Relaxed point defects in Zn3AlGa6Ge3N13 (P63)

Each is one defect in a periodic cell, named by the atoms that it adds and removes. Nearby atoms may have rearranged, and its site needn't be the most stable one. Unless it was free, the lattice is the bulk crystal's, which may come from another functional.

C in place of one N atom (Al4CGa24Ge12N51Zn12, charge +1, atomic moments summing to 1.5 μB), loosely relaxed in r2SCAN:
104
Lattice="0 0 -10.3577 5.7305 -9.9255 0 -5.7305 -9.9255 0" pbc="T T T"
Ga 0.883 -9.69 -10.35
Ga -3.104 -5.851 -10.355
Ge -0.449 -15.033 -10.342
Ge 1.775 -12.719 -10.339
Ge -1.335 -11.944 -10.341
Ga -4.39 -11.132 -10.348
Ga 4.012 -10.442 -10.347
Ga 2.227 -4.317 -10.348
N -0.51 -14.912 -8.473
N 1.684 -12.831 -8.473
N -1.202 -11.945 -8.472
N 0.387 -18.08 -8.434
N -4.378 -11.132 -8.43
N 3.996 -10.434 -8.428
N 0.848 -9.572 -8.411
N 0.006 -6.638 -8.447
N -2.997 -5.896 -8.415
N 2.161 -4.42 -8.411
N -2.181 -8.84 -8.334
N 3.011 -7.392 -8.331
C -0.842 -3.587 -8.326
Zn 0.85 -16.29 -7.766
Ga -2.207 -15.543 -7.762
Ga 3.065 -14.003 -7.772
Al -0.016 -13.231 -7.827
Zn -3.082 -12.454 -7.773
Zn 2.217 -10.96 -7.771
Ga -0.886 -10.164 -7.766
Ga -4.012 -9.369 -7.757
Ga 4.399 -8.682 -7.752
Ge 1.335 -7.914 -7.75
Ge -1.776 -7.127 -7.753
Ga -0.39 -1.703 -7.78
Ge 0.482 -4.833 -7.749
N 0 -13.237 -5.858
N 1.19 -7.913 -5.881
N -1.709 -7.008 -5.884
N 0.531 -4.951 -5.87
N -2.122 -15.447 -5.822
N 2.969 -13.978 -5.822
N -0.847 -10.291 -5.825
N -4.003 -9.381 -5.839
N 4.39 -8.705 -5.836
N -0.391 -1.771 -5.847
N 0.832 -16.242 -5.742
N -3.014 -12.461 -5.737
N 2.182 -11.014 -5.741
Ga 0.388 -18.103 -5.166
Ge -0.449 -15.037 -5.16
Ge 1.777 -12.724 -5.161
Ge -1.335 -11.947 -5.16
Ga -4.393 -11.145 -5.174
Ga 4.006 -10.463 -5.172
Ga 0.881 -9.692 -5.172
Zn -2.216 -8.894 -5.187
Zn 3.072 -7.405 -5.182
Al 0.002 -6.623 -5.236
Ga -3.104 -5.856 -5.176
Ga 2.226 -4.322 -5.169
Zn -0.856 -3.572 -5.19
N 0.388 -18.082 -3.25
N -0.517 -14.911 -3.293
N 1.709 -12.845 -3.292
N -1.194 -11.948 -3.292
N -0.002 -6.619 -3.265
N -4.396 -11.157 -3.25
N 4.001 -10.482 -3.248
N 0.846 -9.569 -3.232
N -2.185 -8.841 -3.154
N 3.013 -7.4 -3.152
N -2.979 -5.881 -3.235
N 2.128 -4.416 -3.228
N -0.834 -3.62 -3.149
Al -0.002 -13.235 -2.65
Zn 0.856 -16.294 -2.593
Ga -2.216 -15.544 -2.588
Ga 3.099 -14.008 -2.593
Zn -3.078 -12.455 -2.591
Zn 2.216 -10.963 -2.589
Ga -0.888 -10.163 -2.588
Ga -4.02 -9.387 -2.59
Ga 4.407 -8.711 -2.589
Ge 1.335 -7.911 -2.572
Ge -1.783 -7.13 -2.574
Ge 0.451 -4.824 -2.571
Ga -0.392 -1.761 -2.593
N 0.001 -13.234 -0.682
N -3.999 -9.375 -0.667
N 4.394 -8.693 -0.668
N 1.191 -7.907 -0.704
N -1.71 -7.006 -0.704
N 0.516 -4.939 -0.692
N -0.385 -1.754 -0.651
N 0.834 -16.235 -0.563
N -2.124 -15.441 -0.649
N 2.976 -13.971 -0.644
N -3.016 -12.454 -0.56
N 2.189 -11.009 -0.558
N -0.845 -10.288 -0.647
Al 0.001 -6.624 -0.054
Ga 0.391 -18.095 0
Zn -2.217 -8.891 -0.007
Zn 3.076 -7.4 -0.006
Zn -0.864 -3.544 -0.029

C in place of one N atom (Al4CGa24Ge12N51Zn12, charge +3), loosely relaxed in r2SCAN:
104
Lattice="0 0 -10.3577 5.7305 -9.9255 0 -5.7305 -9.9255 0" pbc="T T T"
Ga -4.374 -11.16 -10.35
Ge -0.442 -15.059 -10.34
Ge -1.32 -11.957 -10.349
Ga 2.243 -4.329 -10.342
N -0.506 -14.933 -8.47
N 1.71 -12.853 -8.469
N -1.146 -11.948 -8.477
N 3.775 -10.153 -8.491
N 0.393 -18.107 -8.431
C 4.158 -11.273 -8.405
N -4.355 -11.21 -8.422
N 0.825 -9.54 -8.417
N -0.008 -6.615 -8.433
N -2.941 -5.893 -8.425
N 2.138 -4.402 -8.407
N -2.214 -8.852 -8.325
N 2.999 -7.337 -8.326
Zn 0.869 -16.3 -7.768
Al -0.021 -13.27 -7.812
Zn -2.969 -12.481 -7.76
Ga -0.919 -10.154 -7.756
Ga -2.227 -15.494 -7.744
Ga 2.945 -14.095 -7.696
Zn 1.896 -11.007 -7.663
Ga -4.034 -9.42 -7.729
Ga 4.441 -8.411 -7.651
Ge 1.333 -7.885 -7.732
Ge -1.764 -7.16 -7.732
Ge 0.434 -4.785 -7.732
Ga -0.007 -2.229 -7.576
N 0.025 -13.263 -5.854
N 1.209 -7.929 -5.873
N -1.694 -7.031 -5.872
N 0.546 -4.981 -5.855
N -2.104 -15.467 -5.813
N 3.007 -14.002 -5.809
N -0.827 -10.31 -5.823
N -3.984 -9.411 -5.828
N 4.406 -8.731 -5.808
N -0.342 -1.858 -5.773
N 0.852 -16.265 -5.747
N -2.982 -12.485 -5.735
N 2.202 -11.039 -5.719
Ga 4.042 -10.506 -5.169
Ga 0.884 -9.696 -5.154
Zn -2.202 -8.913 -5.166
Zn 3.07 -7.412 -5.156
Al 0.016 -6.648 -5.22
Ga -3.092 -5.903 -5.152
Ga 2.245 -4.343 -5.159
Ga 0.432 -18.125 -5.149
Ge -0.43 -15.066 -5.149
Ge 1.788 -12.758 -5.145
Ge -1.308 -11.965 -5.148
Ga -4.334 -11.157 -5.134
Zn -0.835 -3.655 -5.104
N -0.501 -14.937 -3.287
N 1.726 -12.883 -3.288
N -1.162 -11.967 -3.286
N 0.015 -6.649 -3.252
N 0.424 -18.098 -3.246
N -4.346 -11.17 -3.231
N 4.026 -10.506 -3.224
N 0.856 -9.583 -3.226
N -2.965 -5.906 -3.222
N 2.149 -4.431 -3.221
N -2.17 -8.86 -3.14
N 3.023 -7.41 -3.145
N -0.815 -3.655 -3.095
Zn 2.191 -10.994 -2.657
Zn 0.868 -16.31 -2.582
Ga -2.199 -15.556 -2.58
Ga 3.106 -14.047 -2.591
Al 0.009 -13.265 -2.646
Zn -3.036 -12.479 -2.583
Ga -0.879 -10.181 -2.581
Ga -3.993 -9.402 -2.563
Ga 4.434 -8.686 -2.64
Ge 1.35 -7.93 -2.562
Ge -1.768 -7.156 -2.562
Ge 0.485 -4.87 -2.571
Ga -0.326 -1.797 -2.631
N 0.018 -13.256 -0.672
N 4.396 -8.681 -0.693
N 1.205 -7.92 -0.693
N -1.697 -7.024 -0.695
N 0.538 -4.969 -0.682
N -0.366 -1.801 -0.652
N -2.116 -15.455 -0.64
N 2.986 -13.999 -0.621
N -3 -12.473 -0.553
N 2.164 -11.036 -0.578
N -0.84 -10.301 -0.641
N -3.997 -9.403 -0.639
N 0.838 -16.266 -0.548
Ga 3.986 -10.469 -0.443
Zn -0.855 -3.612 -0.255
Ga 0.399 -18.125 -0.002
Ge 1.775 -12.749 0
Ga 0.873 -9.691 -0.003
Zn -2.212 -8.907 -0.003
Zn 3.074 -7.401 -0.003
Al 0.006 -6.645 -0.042
Ga -3.102 -5.891 -0.014

C in place of one N atom (Al4CGa24Ge12N51Zn12, atomic moments summing to 0.7 μB), loosely relaxed in r2SCAN:
104
Lattice="0 0 -10.3577 5.7305 -9.9255 0 -5.7305 -9.9255 0" pbc="T T T"
Zn 3.079 -7.402 -10.352
Zn -0.875 -3.561 -10.352
Ge -0.453 -15.032 -10.341
Ge 1.787 -12.72 -10.333
Ge -1.336 -11.941 -10.332
Ga -4.411 -11.134 -10.346
Ga 4.026 -10.463 -10.347
Ga 0.89 -9.692 -10.342
Zn -2.215 -8.881 -10.346
Ga 2.212 -4.306 -10.346
N -0.531 -14.899 -8.468
N 1.702 -12.807 -8.462
N -1.196 -11.95 -8.464
N 0.412 -18.069 -8.431
N -4.402 -11.155 -8.426
N 4.018 -10.458 -8.424
N 0.859 -9.563 -8.401
N 0.007 -6.626 -8.436
C -3.01 -5.896 -8.413
N 2.112 -4.405 -8.405
N -2.167 -8.883 -8.313
N 3.022 -7.389 -8.318
N -0.86 -3.63 -8.316
Ga -2.232 -15.525 -7.758
Al -0.001 -13.225 -7.823
Zn -3.082 -12.444 -7.764
Zn 2.234 -10.948 -7.76
Ga -0.868 -10.175 -7.751
Ga -4.002 -9.4 -7.754
Zn 0.828 -16.274 -7.744
Ga 3.056 -14.007 -7.73
Ga 4.408 -8.7 -7.741
Ge 1.339 -7.905 -7.74
Ge -1.788 -7.163 -7.725
Ge 0.435 -4.827 -7.741
Ga -0.393 -1.754 -7.749
N 0.002 -13.233 -5.852
N 1.2 -7.907 -5.87
N 0.518 -4.946 -5.872
N -2.129 -15.435 -5.817
N 2.979 -13.961 -5.787
N -0.835 -10.294 -5.811
N -3.996 -9.375 -5.837
N 4.395 -8.698 -5.83
N -1.694 -7.027 -5.846
N -0.387 -1.774 -5.833
N 0.826 -16.234 -5.724
N -3.013 -12.451 -5.731
N 2.188 -11.009 -5.73
Ga 0.394 -18.106 -5.159
Ge -0.453 -15.026 -5.151
Ga -4.408 -11.134 -5.164
Ga 4.025 -10.466 -5.161
Ga 0.892 -9.691 -5.162
Zn -2.214 -8.901 -5.172
Zn 3.083 -7.401 -5.169
Al 0.007 -6.622 -5.222
Ga -3.093 -5.852 -5.174
Ga 2.215 -4.309 -5.167
Zn -0.855 -3.556 -5.168
Ge 1.781 -12.716 -5.144
Ge -1.333 -11.944 -5.15
N -0.527 -14.901 -3.286
N 1.704 -12.841 -3.279
N -1.189 -11.944 -3.281
N 0.007 -6.616 -3.259
N 0.391 -18.083 -3.245
N -4.392 -11.147 -3.245
N 4.002 -10.475 -3.243
N 0.848 -9.561 -3.222
N -2.976 -5.878 -3.232
N 2.124 -4.41 -3.226
N -2.182 -8.843 -3.143
N 3.019 -7.396 -3.136
N -0.831 -3.614 -3.139
Zn 0.856 -16.29 -2.603
Ga -2.223 -15.535 -2.577
Ga 3.103 -14.004 -2.587
Al -0.001 -13.231 -2.637
Zn -3.081 -12.443 -2.586
Zn 2.224 -10.958 -2.582
Ga -0.885 -10.158 -2.575
Ga -4.016 -9.387 -2.572
Ga 4.413 -8.716 -2.574
Ge 1.338 -7.905 -2.559
Ge -1.781 -7.13 -2.576
Ge 0.447 -4.817 -2.56
Ga -0.385 -1.751 -2.572
N 2.97 -13.97 -0.654
N -0.001 -13.231 -0.67
N -3.994 -9.373 -0.651
N 4.392 -8.699 -0.652
N 1.193 -7.906 -0.69
N -1.704 -7.009 -0.718
N 0.516 -4.944 -0.691
N -0.389 -1.777 -0.651
N 0.811 -16.237 -0.586
N -2.135 -15.434 -0.637
N -3.015 -12.45 -0.554
N 2.189 -11.009 -0.551
N -0.841 -10.287 -0.635
Ga 0.394 -18.091 -0.005
Al -0.007 -6.621 -0.05
Ga -3.115 -5.855 0

C in place of one N atom (Al4CGa24Ge12N51Zn12, charge +2, atomic moments summing to 0.7 μB), loosely relaxed in r2SCAN:
104
Lattice="0 0 -10.3577 5.7305 -9.9255 0 -5.7305 -9.9255 0" pbc="T T T"
Ga 0.879 -9.695 -10.351
Ge -0.455 -15.015 -10.337
Ge -1.368 -11.926 -10.336
N -2.259 -5.552 -8.571
C -1.258 -4.486 -8.551
N -0.561 -14.879 -8.463
N 1.589 -12.784 -8.501
N -1.262 -11.926 -8.465
N 0.142 -6.788 -8.453
N 0.427 -18.059 -8.43
N -4.379 -11.11 -8.434
N 3.974 -10.446 -8.436
N 0.852 -9.614 -8.409
N 2.077 -4.401 -8.415
N -2.177 -8.8 -8.344
N 3.051 -7.4 -8.325
Ga -2.268 -15.523 -7.752
Al -0.087 -13.198 -7.809
Zn 2.196 -10.936 -7.755
Ga -0.89 -10.161 -7.763
Ga 4.418 -8.674 -7.75
Ge 0.461 -4.994 -7.755
Zn 0.567 -16.316 -7.678
Zn -3.118 -12.449 -7.75
Ga -3.973 -9.335 -7.735
Ge 1.408 -7.994 -7.729
Ge -1.613 -7.162 -7.746
Ga -0.331 -1.447 -7.681
Ga 2.943 -13.685 -7.623
N 1.213 -7.929 -5.868
N -1.691 -6.998 -5.893
N 0.527 -4.966 -5.884
N -0.4 -1.789 -5.85
N -2.128 -15.444 -5.815
N 2.944 -13.935 -5.771
N -0.023 -13.221 -5.845
N -0.856 -10.283 -5.824
N -3.998 -9.377 -5.827
N 4.408 -8.713 -5.836
N 0.832 -16.219 -5.737
N -3.033 -12.458 -5.731
N 2.177 -11.013 -5.732
Ga 0.872 -9.695 -5.156
Zn -2.218 -8.889 -5.17
Zn 3.095 -7.417 -5.161
Al 0.025 -6.639 -5.218
Ga -3.097 -5.853 -5.185
Ga 2.218 -4.319 -5.162
Zn -0.834 -3.582 -5.182
Ga 0.394 -18.108 -5.142
Ge -0.462 -15.015 -5.135
Ge 1.728 -12.69 -5.108
Ge -1.362 -11.929 -5.147
Ga -4.4 -11.139 -5.149
Ga 4 -10.462 -5.144
N -0.52 -14.91 -3.272
N 1.68 -12.829 -3.265
N -1.21 -11.937 -3.285
N 0.007 -6.624 -3.265
N 0.394 -18.063 -3.233
N -4.407 -11.147 -3.24
N 4.002 -10.482 -3.235
N 0.838 -9.571 -3.227
N -2.97 -5.872 -3.249
N 2.125 -4.416 -3.226
N -0.828 -3.615 -3.158
N -2.187 -8.833 -3.148
N 3.024 -7.404 -3.14
Zn 0.874 -16.283 -2.574
Ga -2.224 -15.547 -2.577
Ga 3.097 -13.986 -2.628
Al -0.03 -13.225 -2.633
Zn -3.092 -12.448 -2.588
Zn 2.214 -10.946 -2.582
Ga -0.895 -10.156 -2.577
Ga -4.019 -9.383 -2.58
Ga 4.417 -8.714 -2.572
Ge 1.345 -7.92 -2.573
Ge -1.774 -7.127 -2.584
Ge 0.448 -4.826 -2.573
Ga -0.392 -1.76 -2.563
N 2.942 -13.926 -0.701
N -0.029 -13.22 -0.669
N -4 -9.373 -0.66
N 4.409 -8.699 -0.651
N 1.212 -7.926 -0.711
N -1.695 -6.997 -0.713
N 0.515 -4.957 -0.698
N -2.126 -15.44 -0.633
N -3.037 -12.451 -0.556
N 2.184 -10.997 -0.558
N -0.854 -10.28 -0.636
N -0.399 -1.796 -0.622
N 0.867 -16.212 -0.496
Al 0.031 -6.654 -0.065
Ga -3.058 -5.786 -0.076
Ga 0.403 -18.094 0
Ge 1.747 -12.699 -0.02
Ga -4.411 -11.127 -0.005
Ga 4.012 -10.457 -0.01
Zn -2.224 -8.876 -0.026
Zn 3.086 -7.41 -0.007
Ga 2.208 -4.31 -0.004
Zn -0.898 -3.57 -0.045

C in place of one N atom (Al8CGa48Ge24N103Zn24, charge -1), relaxed in r2SCAN:
208
Lattice="-5.7305 -9.9255 5.1788 11.461 0 5.1788 -5.7305 9.9255 10.3577" pbc="T T T"
N 1.341 -1.222 1.926
Ga -2.626 -4.077 2.586
Ga -0.385 -1.751 2.597
Ga 4.849 -0.241 2.597
Ga 1.714 0.551 2.591
Ga -1.327 1.197 2.598
N 0.522 -4.947 4.473
N -2.76 -4.039 4.506
N -0.386 -1.778 4.515
N 4.889 -0.368 4.539
N 1.726 0.552 4.516
N -1.347 1.217 4.519
N 2.717 -2.529 4.617
N -3.547 -1.085 4.615
N 7.916 -1.091 4.614
Ga -5.344 -8.163 5.189
Ga -3.11 -5.845 5.212
Ga 2.216 -4.313 5.185
Zn -0.872 -3.562 5.182
Ge -3.94 -2.799 5.198
Ge 4.397 -2.021 5.197
Ga 1.321 -1.205 5.184
Ga -1.706 -0.546 5.188
Ga 9.758 -0.543 5.186
Ga 6.619 0.234 5.18
Zn 3.507 1.036 5.175
Ga 0.383 1.752 5.186
Zn -2.653 2.517 5.174
N -5.366 -8.167 7.107
N 0.03 -6.63 7.09
C -3.015 -5.869 7.134
N 5.203 -4.98 7.054
N 2.132 -4.411 7.123
N -4.02 -2.886 7.065
N 7.435 -2.927 7.052
N 4.545 -2.021 7.065
N 1.353 -1.211 7.105
N 9.724 -0.564 7.104
N -1.722 -0.546 7.108
N -4.883 0.369 7.123
N 6.576 0.361 7.123
N 0.388 1.777 7.11
N 5.733 3.311 7.09
N 2.755 4.052 7.114
N -0.531 4.953 7.07
N -3.602 5.52 7.12
N -2.167 -8.868 7.219
N 3.025 -7.405 7.206
N -0.811 -3.587 7.212
N 3.55 1.089 7.215
N -2.717 2.531 7.209
Al -5.719 -3.314 7.697
Al 5.731 -3.313 7.708
Ge 1.337 -7.905 7.782
Ge -1.816 -7.12 7.788
Zn -4.842 -6.373 7.758
Ga 3.507 -5.618 7.769
Ge 0.441 -4.822 7.776
Ga -2.625 -4.101 7.769
Zn 2.651 -2.521 7.761
Ga -0.374 -1.747 7.776
Zn -3.502 -1.034 7.764
Zn 7.949 -1.044 7.766
Ga 4.845 -0.235 7.774
Ga 1.711 0.547 7.775
Ga -1.318 1.209 7.776
Ge -4.396 2.022 7.783
Ge 7.062 2.019 7.785
Ge 3.945 2.803 7.777
Zn 0.859 3.565 7.753
Ga -2.224 4.314 7.771
N -5.204 4.982 9.648
N 4.39 -8.71 9.692
N 1.196 -7.91 9.654
N -1.698 -7.025 9.683
N -7.865 -5.516 9.711
N 3.596 -5.518 9.708
N 0.524 -4.948 9.652
N -2.745 -4.027 9.737
N -5.728 -3.309 9.674
N 5.73 -3.309 9.673
N -0.38 -1.766 9.698
N -6.577 -0.36 9.709
N 4.885 -0.363 9.715
N 1.731 0.558 9.697
N -1.344 1.227 9.696
N -4.546 2.023 9.652
N 6.914 2.02 9.655
N 4.02 2.931 9.651
N -2.132 4.412 9.713
N 6.256 4.983 9.654
N 2.976 5.881 9.706
N -0.001 6.62 9.674
N -4.916 -6.313 9.82
N 6.547 -6.31 9.758
N 2.719 -2.527 9.797
N -3.547 -1.079 9.8
N 0.828 3.622 9.792
N -3.013 7.402 9.794
Al 0.001 -6.623 10.295
Ga -3.103 -5.847 10.329
Zn -0.849 -3.557 10.347
Zn 3.513 1.041 10.348
Al -5.73 3.312 10.295
Al 5.73 3.311 10.293
Zn 3.083 -7.41 10.354
Ge -6.185 -5.109 10.376
Ge 5.281 -5.119 10.371
Ga 2.22 -4.315 10.355
Ge -3.943 -2.793 10.378
Ge -7.057 -2.02 10.369
Ge 4.402 -2.025 10.373
Ga 1.328 -1.205 10.362
Ga -1.704 -0.541 10.363
Ga -4.845 0.236 10.361
Ga 6.62 0.23 10.36
Ga 0.385 1.753 10.36
Zn -2.656 2.519 10.355
Ga 2.622 4.084 10.352
Ge -0.452 4.82 10.371
Ga -3.51 5.62 10.361
Ge 1.784 7.129 10.369
Ge -1.334 7.912 10.374
Ga -4.409 8.726 10.366
N 5.187 -4.976 12.236
N -6.918 -2.015 12.24
N 4.543 -2.018 12.243
N -0.525 4.942 12.24
N 1.711 6.998 12.238
N -1.183 7.897 12.24
N 2.126 -4.409 12.3
N -4.024 -2.918 12.25
N 1.347 -1.219 12.283
N -1.727 -0.551 12.284
N -4.885 0.364 12.302
N 0.387 1.776 12.281
N -5.725 3.311 12.257
N 5.731 3.313 12.262
N 2.756 4.051 12.295
N -3.6 5.518 12.3
N 3.009 -7.402 12.388
N -0.827 -3.613 12.388
N -7.914 1.087 12.372
N 3.552 1.09 12.383
N -2.717 2.527 12.386
N -6.559 6.307 12.378
N 4.902 6.312 12.381
Ga 3.51 -5.617 12.945
Ga -2.623 -4.078 12.937
Al -5.732 -3.303 12.885
Zn -8.806 -2.513 12.94
Zn 2.658 -2.52 12.937
Zn -3.507 -1.034 12.942
Ga -6.62 -0.229 12.95
Ga 4.849 -0.237 12.947
Ga 1.71 0.543 12.948
Zn 0.855 3.558 12.938
Ga -2.225 4.311 12.948
Ga 3.11 5.85 12.944
Al 0.001 6.613 12.883
Zn -3.077 7.413 12.942
Zn 2.227 8.89 12.941
Ge 0.451 -4.816 12.961
Ga -0.38 -1.748 12.95
Ga -1.322 1.208 12.952
Ge -4.399 2.022 12.964
Ge -7.515 2.798 12.954
Ge 3.948 2.8 12.957
Ge -5.28 5.11 12.964
Ge 6.182 5.112 12.959
N -4.544 2.021 14.832
N -7.437 2.922 14.804
N 4.022 2.929 14.824
N -0.001 6.615 14.848
N -0.383 -1.773 14.871
N -6.579 -0.359 14.888
N -9.731 0.556 14.871
N 1.73 0.554 14.866
N -1.343 1.222 14.87
N -2.132 4.408 14.887
N 2.977 5.878 14.882
N 5.347 8.149 14.869
N 2.72 -2.525 14.973
N -3.548 -1.086 14.974
N 0.828 3.618 14.968
Ga 2.224 -4.309 15.536
Zn -0.854 -3.557 15.526
Ga 1.326 -1.205 15.539
Ga -1.705 -0.542 15.541
Ga -4.848 0.236 15.542
Zn 3.508 1.04 15.525
Zn -7.956 1.058 15.547
Ga 0.385 1.749 15.538
Zn -2.656 2.516 15.535
Al -5.743 3.307 15.485
Ga 2.622 4.081 15.53
Ge -0.454 4.818 15.548
Zn 4.878 6.367 15.529
Ge 1.783 7.127 15.546
N 1.346 -1.218 17.458
N -1.725 -0.554 17.459
N -4.876 0.355 17.481
N 0.388 1.77 17.453
N 2.757 4.05 17.463
Ga -0.38 -1.745 18.13
Ga 1.71 0.546 18.132
Ga -1.318 1.208 18.133
Zn 0.855 3.557 18.109
